Relaxed point defects in MgSnZnO4 (P4122)

Each is one defect in a periodic cell, named by the atoms that it adds and removes. Nearby atoms may have rearranged, and its site needn't be the most stable one. Unless it was free, the lattice is the bulk crystal's, which may come from another functional.

O in place of one Zn atom (Mg16O65Sn16Zn15, charge +2), loosely relaxed in r2SCAN:
112
Lattice="6.0982 6.0982 -8.6217 6.0982 -6.0982 -8.6217 -6.0982 6.0982 -8.6217" pbc="T T T"
Mg 4.602 5.992 -23.704
O 6.007 4.535 -23.631
O 4.526 3.169 -21.638
Mg 5.996 4.593 -21.562
O 4.534 6 -21.635
O 7.64 3.29 -21.497
Zn 4.547 7.609 -20.466
O 2.898 4.545 -19.479
O 6.19 4.613 -19.527
Sn 7.532 3.085 -19.393
O 2.91 1.536 -19.328
O 6.202 1.571 -19.327
O 9.04 1.61 -19.321
O 2.889 7.631 -19.322
Zn 4.566 4.585 -18.325
O 1.536 0.077 -17.314
O 7.673 0.098 -17.319
Sn 3.08 1.42 -17.265
Sn 9.182 1.43 -17.251
O 1.53 2.866 -17.316
O 7.713 2.941 -17.324
O 1.53 6.151 -17.32
O 1.54 8.988 -17.322
O 4.606 0.072 -17.197
Mg 6.128 1.435 -17.25
O 4.59 2.921 -17.193
O 4.569 6.173 -17.175
Sn 3.043 7.507 -17.243
O 10.719 0.095 -17.116
Zn 1.557 4.548 -16.156
Zn 1.515 10.66 -16.187
Zn 7.59 4.599 -16.147
O 3.327 1.512 -15.244
O 6.084 1.546 -15.186
O 9.406 1.535 -15.153
O -0.069 7.62 -15.166
O 3.199 7.655 -15.167
Mg 4.719 0.012 -15.112
Sn -1.5 3.137 -15.07
Sn 4.689 3.052 -15.087
Mg -1.417 6.109 -15.08
Mg 4.684 6.095 -15.095
Sn -1.442 9.11 -15.098
O 9.271 -1.572 -15.013
O 3.189 -1.54 -15.013
O 6.025 -1.527 -15.013
O -0.07 4.527 -15.008
O 3.205 4.559 -15.014
O 6.026 4.57 -14.996
O 0.159 1.241 -14.775
O 1.24 1.212 -13.977
Zn 7.62 1.532 -13.98
Zn 1.54 7.636 -14.043
O 1.277 0.103 -13.143
O 4.58 -2.918 -13.032
Sn 3.122 -1.481 -12.962
O 4.529 -0.063 -13.018
O -1.542 3.181 -13.02
O 4.561 3.202 -13.006
O -1.531 6.022 -13.014
O 4.573 6.029 -13.024
O 7.627 -2.912 -12.858
Mg 6.106 -1.416 -12.945
Sn 9.11 -1.447 -12.933
O 7.621 -0.073 -12.856
O 7.658 3.196 -12.851
Sn -3.055 4.692 -12.907
Mg 0.006 4.715 -12.917
Sn 3.062 4.688 -12.933
Mg 6.097 4.681 -12.929
O 1.551 6.076 -12.85
O 1.514 3.331 -12.787
Zn -1.514 7.609 -11.851
Zn 4.549 1.554 -11.849
O 6.163 -1.548 -10.875
O 2.872 -1.445 -10.921
O 6.175 4.569 -10.85
Sn 7.53 -3.056 -10.781
Mg 7.506 -0.007 -10.776
Sn 7.506 3.041 -10.776
Sn 1.416 3.086 -10.763
O -3.197 4.544 -10.846
O 0.069 4.611 -10.833
O 2.921 4.593 -10.832
Mg 1.437 6.127 -10.777
O 6.181 -4.575 -10.739
Mg 1.391 0.029 -10.677
O 0.07 1.542 -10.717
O 2.866 1.535 -10.711
O 6.155 1.52 -10.698
Zn 4.614 -1.483 -9.71
Zn -1.531 4.566 -9.698
Zn 4.589 4.571 -9.694
Mg 6.122 -4.704 -8.756
O 1.522 0.084 -8.682
O 1.538 2.906 -8.7
Mg -0.01 1.428 -8.62
Sn 3.043 1.426 -8.623
Mg 6.097 1.401 -8.623
O -1.55 2.899 -8.562
O 4.546 2.896 -8.55
O 4.655 -3.229 -8.488
O 4.55 0.062 -8.533
Zn 1.513 4.576 -7.561
O -0.068 1.527 -6.558
O 3.188 1.528 -6.547
Sn -1.401 3.041 -6.502
O 3.168 -1.51 -6.377
Zn 1.51 1.513 -5.384
O 1.53 -0.073 -4.224
Zn -1.51 1.512 -3.265
Mg 1.431 -0.011 -2.166

O in place of one Zn atom (Mg16O65Sn16Zn15, charge -2), loosely relaxed in r2SCAN:
112
Lattice="6.0982 6.0982 -8.6217 6.0982 -6.0982 -8.6217 -6.0982 6.0982 -8.6217" pbc="T T T"
Mg 4.657 6.048 -23.742
O 6.002 4.543 -23.625
O 4.555 6.027 -21.66
O 4.542 3.179 -21.626
Sn 3.058 4.669 -21.551
O 7.643 3.165 -21.477
Mg 6.114 4.707 -21.547
O 2.915 4.566 -19.484
Sn 7.515 3.054 -19.415
O 6.139 4.542 -19.437
O 6.163 1.536 -19.319
O 8.982 1.537 -19.311
O 2.91 7.641 -19.326
O 2.891 1.541 -19.234
Zn 4.557 4.537 -18.272
O 1.461 2.948 -17.368
O 7.583 0.082 -17.321
Mg 6.004 1.428 -17.276
O 7.613 2.913 -17.328
O 1.543 6.162 -17.317
O 1.544 8.998 -17.317
O 10.589 0.049 -17.2
Sn 9.094 1.429 -17.235
O 4.567 6.18 -17.153
Mg 0.008 7.503 -17.244
Sn 3.051 7.523 -17.244
O 4.479 0.093 -17.133
O 4.493 2.914 -17.135
Sn 2.854 1.415 -16.944
Zn 1.554 4.532 -16.129
O -0.19 1.471 -15.378
O 1.328 1.536 -15.156
O 9.333 1.54 -15.168
O 6.167 1.562 -15.196
O -0.076 7.621 -15.173
O 3.188 7.642 -15.167
Mg 4.785 0.019 -15.066
Sn -1.406 3.073 -15.121
Sn 4.755 3.054 -15.067
Mg -1.419 6.104 -15.086
Mg 4.669 6.101 -15.078
Sn -1.428 9.126 -15.077
O 6.044 -1.555 -14.996
O 9.281 -1.563 -15.014
O 3.203 -1.536 -15.013
O 3.513 1.511 -15.047
O -0.08 4.586 -15.015
O 3.227 4.569 -15.009
O 6.058 4.604 -14.992
Zn 7.678 1.521 -13.993
Zn 1.523 7.627 -13.995
O 4.538 -2.894 -13.009
O 4.63 -0.098 -12.981
O -1.533 3.185 -13.039
O 4.619 3.242 -12.977
O -1.539 6.033 -13.006
O 4.551 6.032 -13.012
O 7.657 -2.913 -12.861
Sn 3.033 -1.354 -12.936
Mg 6.105 -1.445 -12.912
O 7.658 3.196 -12.852
Sn -3.034 4.661 -12.936
Mg 0.019 4.693 -12.92
Sn 3.039 4.655 -12.934
Mg 6.1 4.714 -12.912
O 7.645 -0.084 -12.848
O 1.519 3.332 -12.779
O 1.542 6.061 -12.839
O 1.503 -0.166 -12.714
Zn -1.484 1.519 -11.871
Zn 4.55 1.538 -11.905
Zn 4.532 7.632 -11.87
Zn -1.577 7.615 -11.78
O 6.198 -1.552 -10.863
O -3.182 4.537 -10.87
O 6.186 4.571 -10.86
O 6.169 -4.571 -10.766
Sn 7.561 -3.07 -10.782
O 2.924 -1.581 -10.822
Mg 1.398 -0.005 -10.771
Mg 7.515 -0.009 -10.774
Sn 1.41 3.047 -10.799
Sn 7.522 3.051 -10.771
O 0.044 4.583 -10.813
O 2.908 4.581 -10.824
Mg 1.403 6.098 -10.775
O 0.056 1.539 -10.66
O 6.173 1.533 -10.701
O 2.918 1.553 -10.691
Zn 4.587 -1.529 -9.722
Zn -1.545 4.626 -9.658
Zn 4.566 4.553 -9.727
Mg 6.018 -4.726 -8.757
O -4.639 6.099 -8.788
O 1.535 0.083 -8.694
O 1.547 2.905 -8.7
O 4.507 -3.189 -8.576
Mg 0 1.429 -8.612
Sn 3.053 1.428 -8.64
O 4.567 0.07 -8.542
O -1.548 2.909 -8.53
O 4.564 2.896 -8.537
Zn 1.527 -1.524 -7.562
Zn 1.516 4.573 -7.566
Zn -4.58 4.622 -7.503
O 3.188 1.534 -6.552
O -0.086 1.544 -6.535
Sn -1.448 3.061 -6.454
O 3.198 -1.541 -6.396
Zn 1.518 1.521 -5.39
O 1.559 -0.072 -4.232
Mg 1.468 0.008 -2.164

O in place of one Zn atom (Mg16O65Sn16Zn15, charge +1, atomic moments summing to 0.9 μB), loosely relaxed in r2SCAN:
112
Lattice="6.0982 6.0982 -8.6217 6.0982 -6.0982 -8.6217 -6.0982 6.0982 -8.6217" pbc="T T T"
Mg 4.595 5.983 -23.697
O 4.518 3.156 -21.635
Mg 5.988 4.589 -21.564
O 4.518 5.983 -21.629
O 7.638 3.294 -21.497
Zn 4.557 7.593 -20.463
O 2.892 4.542 -19.475
O 6.191 4.612 -19.53
Sn 7.538 3.088 -19.395
O 2.911 1.536 -19.315
O 6.212 1.573 -19.325
O 9.052 1.62 -19.317
O 2.887 7.629 -19.321
Zn 4.573 4.583 -18.322
O 1.543 0.071 -17.317
O 7.679 0.105 -17.318
Mg 6.128 1.439 -17.251
O 1.53 2.866 -17.311
O 7.724 2.951 -17.327
O 1.526 6.15 -17.319
O 1.536 8.985 -17.321
O 4.618 0.075 -17.201
Sn 3.09 1.415 -17.237
Sn 9.186 1.435 -17.248
O 4.602 2.93 -17.206
O 4.57 6.179 -17.177
Sn 3.041 7.505 -17.245
O 10.714 0.091 -17.112
Zn 1.498 10.666 -16.178
Zn 1.561 4.541 -16.148
O 3.346 1.533 -15.242
O 6.103 1.556 -15.189
O -0.075 7.609 -15.172
O 3.201 7.662 -15.173
Mg 4.717 0.035 -15.119
O 9.399 1.53 -15.149
Sn 4.691 3.049 -15.095
Sn -1.471 3.106 -15.051
Mg -1.418 6.094 -15.083
Mg 4.683 6.096 -15.097
Sn -1.448 9.097 -15.095
O 3.184 -1.536 -15.025
O 6.025 -1.52 -15.015
O -0.067 4.528 -15.005
O 3.212 4.572 -15.018
O 6.028 4.576 -14.999
O -0.11 10.616 -15.01
O 0.098 1.239 -14.807
O 1.209 1.187 -14.005
Zn 7.62 1.528 -13.981
Zn 1.54 7.641 -14.046
O 1.264 0.07 -13.152
O 4.565 -2.906 -13.032
Sn 3.103 -1.453 -12.98
O 4.533 -0.057 -13.02
O -1.543 3.18 -13.006
O 4.572 3.215 -13.01
O -1.524 6.019 -13.012
O 4.574 6.035 -13.026
O 7.618 -2.919 -12.853
Sn 9.103 -1.455 -12.928
Mg 6.094 -1.414 -12.943
O 7.614 -0.079 -12.854
Sn -3.049 4.687 -12.901
Mg 0.033 4.717 -12.91
Sn 3.051 4.693 -12.933
Mg 6.094 4.685 -12.93
O 7.66 3.196 -12.849
O 1.534 3.346 -12.789
O 1.56 6.102 -12.845
Zn 4.551 1.573 -11.864
Zn -1.509 7.593 -11.827
O 6.161 -1.554 -10.87
O 2.87 -1.439 -10.928
Sn 7.53 -3.061 -10.771
Mg 7.502 -0.008 -10.775
Sn 7.507 3.042 -10.776
Sn 1.415 3.092 -10.791
O -3.195 4.542 -10.843
O 0.075 4.621 -10.829
O 2.934 4.602 -10.824
O 6.177 4.57 -10.849
Mg 1.446 6.126 -10.777
O 6.179 -4.58 -10.724
Mg 1.385 0.038 -10.697
O 0.069 1.547 -10.711
O 2.87 1.534 -10.717
O 6.154 1.521 -10.699
Zn 4.611 -1.496 -9.703
Zn -1.515 4.574 -9.693
Zn 4.585 4.573 -9.695
Mg 6.131 -4.715 -8.729
O 1.52 0.082 -8.692
O 1.542 2.911 -8.713
Mg -0.012 1.437 -8.632
Sn 3.038 1.429 -8.634
Mg 6.093 1.399 -8.625
O -1.554 2.9 -8.558
O 4.543 2.89 -8.55
O 4.662 -3.233 -8.477
O 4.544 0.058 -8.536
Zn 1.512 4.577 -7.57
Zn 1.498 -1.495 -7.521
O -0.07 1.535 -6.563
O 3.18 1.517 -6.553
Sn -1.406 3.055 -6.499
O 3.182 -1.529 -6.373
O 3.164 4.516 -6.388
Zn 1.505 1.511 -5.386
O 1.535 -0.072 -4.221
Zn -1.508 1.514 -3.265
Mg 1.439 -0.014 -2.155

O in place of one Zn atom (Mg16O65Sn16Zn15, charge -1, atomic moments summing to 0.9 μB), loosely relaxed in r2SCAN:
112
Lattice="6.0982 6.0982 -8.6217 6.0982 -6.0982 -8.6217 -6.0982 6.0982 -8.6217" pbc="T T T"
O 5.99 4.559 -23.638
O 4.544 6.03 -21.661
O 4.547 3.192 -21.629
Mg 6.108 4.704 -21.552
O 7.649 3.175 -21.481
Sn 3.047 4.671 -21.544
O 6.157 4.548 -19.457
O 2.902 4.556 -19.472
Sn 7.533 3.06 -19.417
O 2.912 1.547 -19.309
O 6.194 1.538 -19.317
O 9.015 1.549 -19.318
O 2.905 7.645 -19.323
Zn 4.582 4.574 -18.303
O 7.634 0.08 -17.32
Mg 6.1 1.428 -17.254
Sn 9.141 1.423 -17.256
O 1.524 2.881 -17.313
O 7.664 2.911 -17.327
O 1.534 6.162 -17.315
O 1.542 9.006 -17.314
O 4.589 0.067 -17.189
O 10.643 0.059 -17.179
Sn 3.063 1.418 -17.212
O 4.584 2.923 -17.196
O 4.563 6.183 -17.161
Sn 3.043 7.523 -17.243
Zn 7.597 4.578 -16.183
Zn 1.553 4.545 -16.141
O -0.185 1.457 -15.277
O 3.359 1.535 -15.225
O 9.319 1.547 -15.171
O 6.094 1.554 -15.185
O -0.074 7.625 -15.169
O 3.195 7.65 -15.171
Mg 10.686 -0.079 -15.12
Mg 4.708 0.026 -15.09
Sn 4.687 3.045 -15.093
Sn -1.474 3.106 -15.092
Mg -1.415 6.11 -15.084
Mg 4.674 6.101 -15.088
Sn -1.425 9.128 -15.082
O 9.266 -1.572 -15.006
O 3.202 -1.536 -15.014
O 6.029 -1.532 -15.005
O -0.086 4.56 -15.02
O 3.213 4.575 -15.015
O 6.028 4.576 -15.007
O 1.035 1.252 -14.626
Zn 7.628 1.523 -13.996
Zn 1.533 7.638 -14.006
O 4.542 -2.885 -13.011
O 4.596 -0.072 -13.009
O -1.552 3.195 -13.028
O 4.584 3.217 -13.008
O -1.529 6.027 -13.012
O 4.56 6.028 -13.018
Sn 3.031 -1.367 -12.934
Mg 6.091 -1.418 -12.925
Sn -3.047 4.685 -12.916
Mg 0.032 4.692 -12.923
Sn 3.034 4.671 -12.929
Mg 6.09 4.687 -12.931
O 7.643 -2.905 -12.844
O 7.635 -0.076 -12.844
O 7.655 3.2 -12.849
O 1.53 3.333 -12.797
O 1.545 6.076 -12.846
O 1.505 -0.156 -12.737
Zn -1.488 1.521 -11.861
Zn 4.54 1.538 -11.888
Zn 4.561 7.629 -11.883
Zn -1.503 7.624 -11.835
O -3.192 4.55 -10.853
O 6.182 4.571 -10.856
Sn 7.533 -3.051 -10.763
O 2.934 -1.57 -10.826
O 6.182 -1.54 -10.847
Mg 1.401 0.003 -10.78
Mg 7.511 0.003 -10.771
Sn 7.515 3.046 -10.769
Sn 1.423 3.059 -10.815
O 0.063 4.586 -10.831
O 2.925 4.587 -10.824
Mg 1.425 6.096 -10.779
O 6.178 -4.568 -10.736
O 0.063 1.548 -10.671
O 6.164 1.535 -10.698
O 2.909 1.552 -10.684
Zn 4.578 -1.519 -9.698
Zn 4.566 4.55 -9.717
Zn -1.513 4.573 -9.688
Mg 6.076 -4.723 -8.727
O 1.527 0.081 -8.699
O 1.544 2.907 -8.712
O -4.567 6.17 -8.727
Mg -0.005 1.432 -8.62
Sn 3.046 1.426 -8.627
Mg 6.098 1.41 -8.621
O 4.576 -3.214 -8.53
O 4.56 0.07 -8.529
O -1.552 2.905 -8.536
O 4.555 2.895 -8.535
Zn 1.505 4.569 -7.566
Zn -4.574 4.619 -7.502
O -0.081 1.545 -6.541
O 3.187 1.539 -6.541
Sn -1.434 3.064 -6.46
O 3.17 -1.516 -6.383
Zn 1.51 1.528 -5.383
O 1.536 -0.069 -4.226
Mg 1.436 -0.002 -2.159

O in place of one Sn atom (Mg16O65Sn15Zn16, charge -2), loosely relaxed in r2SCAN:
112
Lattice="6.0982 6.0982 -8.6217 6.0982 -6.0982 -8.6217 -6.0982 6.0982 -8.6217" pbc="T T T"
O 6.034 4.572 -23.653
Mg 4.683 6.105 -23.717
O 4.58 3.223 -21.668
O 4.564 6.029 -21.654
Mg 6.095 4.685 -21.551
O 7.639 3.187 -21.46
Zn 4.569 7.615 -20.492
O 2.937 4.615 -19.491
O 6.174 4.574 -19.489
Sn 7.5 3.046 -19.378
O 6.159 1.522 -19.333
O 8.993 1.537 -19.315
Sn 1.544 3.016 -19.299
O 2.905 7.657 -19.327
Zn 4.574 4.547 -18.284
O 7.571 0.089 -17.323
Mg 5.937 1.466 -17.279
O 7.653 2.9 -17.322
O 1.388 2.997 -17.305
O 1.522 6.198 -17.336
O 1.544 9.002 -17.338
O 10.703 0.092 -17.165
O 3.012 0.715 -17.151
Sn 9.134 1.412 -17.245
Mg 0.124 1.468 -17.224
O 4.698 3.01 -17.166
O 4.569 6.201 -17.153
Sn 3.045 7.515 -17.246
O 4.3 -0.067 -17.136
Zn 1.523 4.546 -16.203
Zn 7.544 4.549 -16.163
Zn 1.568 10.574 -16.093
O -0.071 1.517 -15.161
O 5.982 1.505 -15.213
O 9.292 1.533 -15.173
Sn 4.562 3.033 -15.172
O -0.071 7.65 -15.183
O 3.179 7.665 -15.167
Sn -1.41 3.047 -15.113
Mg -1.407 6.098 -15.104
Mg 4.681 6.1 -15.075
Sn -1.432 9.16 -15.099
O 5.967 -1.49 -15.023
O 9.289 -1.527 -15.035
Mg 4.556 0.073 -15.015
O -0.084 4.572 -15.003
O 3.157 4.623 -14.991
O 5.979 4.551 -14.995
O 3.177 -1.562 -14.948
O 3.279 1.572 -14.73
Zn 7.557 1.515 -14.069
Zn 1.54 1.534 -14.006
Zn 1.52 7.616 -13.994
O -1.534 6.004 -13.052
O 4.55 -2.919 -12.99
O -1.549 3.181 -13.033
O 4.575 3.272 -12.962
Mg 6.074 4.678 -12.954
O 4.551 6.059 -12.997
O 7.622 -2.847 -12.886
Sn 3.054 -1.428 -12.875
Mg 6.113 -1.437 -12.906
Sn 9.139 -1.424 -12.937
O 4.59 -0.125 -12.923
O 7.636 -0.051 -12.869
O 7.63 3.176 -12.884
Mg -0.008 4.688 -12.939
Sn 3.05 4.686 -12.925
O 1.521 -0.093 -12.82
O 1.507 3.232 -12.817
O 1.522 6.032 -12.833
Zn 4.548 1.565 -11.93
Zn -1.552 7.625 -11.863
O -3.26 7.645 -11.065
O 6.216 -1.565 -10.865
O -3.188 4.524 -10.931
O 2.901 -1.556 -10.814
Mg 1.396 0.003 -10.768
Mg 7.504 -0.009 -10.79
Sn 1.417 3.065 -10.763
Sn 7.514 3.051 -10.809
O 0.053 4.577 -10.836
O 2.894 4.575 -10.828
O 6.223 4.61 -10.837
Mg 1.403 6.11 -10.771
O 6.208 -4.6 -10.658
O 6.159 1.548 -10.716
O 0.06 1.553 -10.684
O 2.888 1.554 -10.697
Zn -1.587 4.496 -9.78
Zn 4.641 -1.554 -9.709
Zn 4.599 4.602 -9.717
O -4.292 5.998 -8.76
O 1.518 0.079 -8.696
O 1.537 2.912 -8.687
O 4.567 0.076 -8.554
Mg -0.006 1.426 -8.602
Sn 3.043 1.414 -8.626
Mg 6.093 1.421 -8.644
O 4.552 2.911 -8.557
O 4.531 -3.206 -8.547
O -1.559 2.915 -8.535
Zn 1.486 4.6 -7.526
O 3.198 1.551 -6.554
O -0.071 1.555 -6.532
O 3.186 -1.558 -6.436
Sn -1.428 3.056 -6.443
Zn 1.537 1.562 -5.328
Sn 3.035 -1.435 -4.377
O 1.506 -0.12 -4.318
Zn -1.471 1.525 -3.178
Mg 1.538 0.068 -2.236

O in place of one Sn atom (Mg16O65Sn15Zn16, charge -4), loosely relaxed in r2SCAN:
112
Lattice="6.0982 6.0982 -8.6217 6.0982 -6.0982 -8.6217 -6.0982 6.0982 -8.6217" pbc="T T T"
Mg 4.711 6.118 -23.736
O 6.038 4.564 -23.598
O 4.575 6.049 -21.651
O 4.575 3.231 -21.648
Mg 6.112 4.707 -21.553
O 7.653 3.211 -21.463
O 2.951 4.622 -19.491
O 6.199 4.604 -19.499
O 6.202 1.558 -19.367
Sn 7.53 3.074 -19.386
O 9.019 1.58 -19.335
Sn 1.556 3.016 -19.294
O 2.91 7.645 -19.332
Zn 4.589 4.558 -18.296
O 7.695 0.129 -17.362
Mg 5.97 1.423 -17.288
Sn 9.163 1.475 -17.252
O 1.38 3.036 -17.306
O 7.688 2.951 -17.334
O 1.531 6.203 -17.327
O 1.533 8.968 -17.347
O 10.659 0.129 -17.16
Mg 0.098 1.527 -17.216
O 4.767 3.032 -17.192
O 4.575 6.198 -17.16
Sn 3.056 7.53 -17.243
Zn 1.525 4.561 -16.191
Zn 7.547 4.577 -16.169
Zn 1.594 10.589 -16.114
Mg 4.574 0.044 -15.192
O 6.029 1.556 -15.172
O 9.304 1.574 -15.165
Sn 4.583 3.015 -15.206
O 3.189 7.649 -15.154
O -0.073 7.663 -15.176
O -0.082 1.565 -15.135
Sn -1.418 3.077 -15.096
Mg -1.416 6.127 -15.097
Mg 4.681 6.095 -15.086
Sn -1.43 9.183 -15.092
O 9.29 -1.512 -15.028
O -0.089 4.607 -14.996
O 3.169 4.617 -15.009
O 5.99 4.569 -15
O 3.214 -1.6 -14.919
O 6.059 -1.575 -14.891
O 3.269 1.545 -14.905
Zn 1.583 1.545 -14.064
Zn 7.581 1.534 -14.051
Zn 1.53 7.64 -13.996
O 4.564 -2.919 -12.972
O -1.544 3.21 -13.029
O 4.564 3.249 -13.014
Mg 6.088 4.683 -12.967
O -1.532 6.041 -13.047
O 4.56 6.058 -13.011
Sn 3.082 -1.408 -12.89
Mg 6.124 -1.425 -12.887
Sn 9.145 -1.403 -12.943
O 4.602 -0.096 -12.949
O 7.649 3.188 -12.893
Mg -0.001 4.713 -12.934
Sn 3.064 4.685 -12.94
O 1.543 6.044 -12.85
O 7.66 -2.856 -12.844
O 1.548 -0.064 -12.836
O 7.653 -0.035 -12.849
O 1.535 3.228 -12.848
Zn -1.526 1.545 -11.87
Zn 4.565 1.572 -11.94
Zn -1.557 7.643 -11.815
O -3.23 7.637 -10.95
O 6.231 -1.536 -10.861
O -3.177 4.487 -10.945
O 6.175 4.544 -10.935
O 0.066 4.58 -10.9
O 2.921 4.579 -10.851
O 2.927 -1.515 -10.823
Mg 1.424 0.03 -10.784
Mg 7.527 -0.003 -10.779
Sn 7.517 3.049 -10.815
Sn 1.404 3.093 -10.779
Mg 1.408 6.116 -10.77
O 6.205 -4.547 -10.689
O 6.163 1.535 -10.721
O 0.073 1.552 -10.699
O 2.896 1.582 -10.7
Mg -4.53 6.138 -10.655
Zn 4.661 -1.515 -9.708
Zn -1.674 4.692 -9.658
Zn 4.656 4.658 -9.704
O -5.123 5.893 -8.759
O 1.533 0.109 -8.705
O 1.53 2.935 -8.7
O -3.544 5.859 -8.652
O 4.565 0.111 -8.55
Mg -0.009 1.443 -8.615
Mg 6.103 1.438 -8.64
Sn 3.046 1.464 -8.627
O 4.564 2.936 -8.553
O 4.55 -3.151 -8.535
O -1.553 2.879 -8.519
O -1.062 5.883 -8.422
Zn 1.365 4.69 -7.587
O 3.198 1.572 -6.552
O -0.057 1.53 -6.529
O 3.186 -1.518 -6.421
Sn -1.4 3.055 -6.439
Zn 1.532 1.569 -5.311
Sn 3.038 -1.402 -4.353
O 1.516 -0.091 -4.28
Zn -1.458 1.534 -3.195

O in place of one Sn atom (Mg16O65Sn15Zn16, charge -1, atomic moments summing to 0.9 μB), loosely relaxed in r2SCAN:
112
Lattice="6.0982 6.0982 -8.6217 6.0982 -6.0982 -8.6217 -6.0982 6.0982 -8.6217" pbc="T T T"
O 6.031 4.574 -23.65
Mg 4.678 6.109 -23.715
O 4.574 3.214 -21.655
O 4.566 6.027 -21.651
O 7.646 3.192 -21.467
Mg 6.099 4.689 -21.549
Zn 4.569 7.614 -20.492
O 2.934 4.608 -19.484
O 6.181 4.575 -19.492
Sn 7.511 3.049 -19.385
O 6.167 1.524 -19.332
O 9 1.537 -19.317
Sn 1.529 3.037 -19.286
O 2.905 7.663 -19.322
Zn 4.582 4.555 -18.289
O 7.575 0.093 -17.321
Mg 5.995 1.504 -17.274
O 7.655 2.903 -17.325
O 1.39 2.997 -17.297
O 1.52 6.201 -17.334
O 1.547 9.011 -17.332
O 4.263 -0.038 -17.161
O 10.705 0.095 -17.166
O 3.042 0.759 -17.231
Sn 9.138 1.416 -17.244
Mg 0.083 1.51 -17.217
O 4.695 2.998 -17.188
O 4.569 6.2 -17.154
Sn 3.045 7.513 -17.243
Zn 1.508 4.556 -16.199
Zn 7.553 4.559 -16.167
Zn 1.569 10.532 -16.058
O -0.078 1.525 -15.157
O 5.971 1.507 -15.211
O 9.284 1.537 -15.171
Sn 4.564 3.04 -15.201
O -0.072 7.653 -15.176
O 3.181 7.663 -15.163
Sn -1.423 3.051 -15.102
Mg -1.413 6.103 -15.096
Mg 4.681 6.095 -15.079
Sn -1.437 9.156 -15.094
O 3.192 -1.555 -14.956
O 5.978 -1.499 -15.026
O 9.289 -1.532 -15.025
Mg 4.6 0.053 -15
O 5.981 4.548 -15.002
O -0.092 4.575 -14.996
O 3.155 4.607 -15.002
O 3.223 1.523 -14.916
Zn 7.561 1.515 -14.062
Zn 1.53 1.53 -14.009
Zn 1.519 7.614 -13.993
O 4.561 -2.916 -12.991
O -1.558 3.19 -13.02
O 4.541 3.221 -13.02
Mg 6.071 4.66 -12.963
O -1.545 6.013 -13.036
O 4.555 6.04 -12.998
Sn 3.06 -1.428 -12.879
Mg 6.115 -1.439 -12.9
Sn 9.142 -1.421 -12.929
O 4.583 -0.103 -12.946
O 7.632 -0.058 -12.868
O 7.624 3.181 -12.875
Mg -0.012 4.69 -12.938
Sn 3.045 4.679 -12.936
O 7.644 -2.877 -12.847
O 1.534 -0.084 -12.831
O 1.514 3.215 -12.831
O 1.522 6.026 -12.836
Zn 4.564 1.56 -11.894
Zn -1.543 7.625 -11.853
O 6.207 -1.553 -10.863
O -3.202 4.542 -10.91
O -3.233 7.621 -10.947
O 2.908 -1.551 -10.822
Mg 1.403 0.004 -10.77
Mg 7.505 -0.004 -10.786
Sn 1.425 3.057 -10.77
Sn 7.513 3.051 -10.801
O 0.056 4.573 -10.837
O 2.897 4.565 -10.841
O 6.207 4.601 -10.837
Mg 1.409 6.109 -10.772
O 6.215 -4.593 -10.654
O 6.162 1.549 -10.706
O 0.063 1.553 -10.689
O 2.897 1.551 -10.697
Zn -1.58 4.44 -9.803
Zn 4.633 -1.539 -9.701
Zn 4.585 4.595 -9.704
O 1.522 0.08 -8.699
O 1.537 2.911 -8.693
O -4.256 6.053 -8.704
Mg -0.004 1.422 -8.609
Sn 3.044 1.418 -8.622
Mg 6.091 1.422 -8.634
O 4.527 -3.196 -8.541
O 4.566 0.08 -8.545
O -1.557 2.914 -8.534
O 4.55 2.912 -8.55
Zn 1.5 4.593 -7.538
O -0.074 1.549 -6.537
O 3.19 1.55 -6.547
O 3.179 -1.551 -6.423
Sn -1.426 3.049 -6.444
Zn 1.523 1.559 -5.348
Sn 3.028 -1.43 -4.366
O 1.505 -0.104 -4.298
Zn -1.473 1.517 -3.183
Mg 1.493 0.055 -2.245
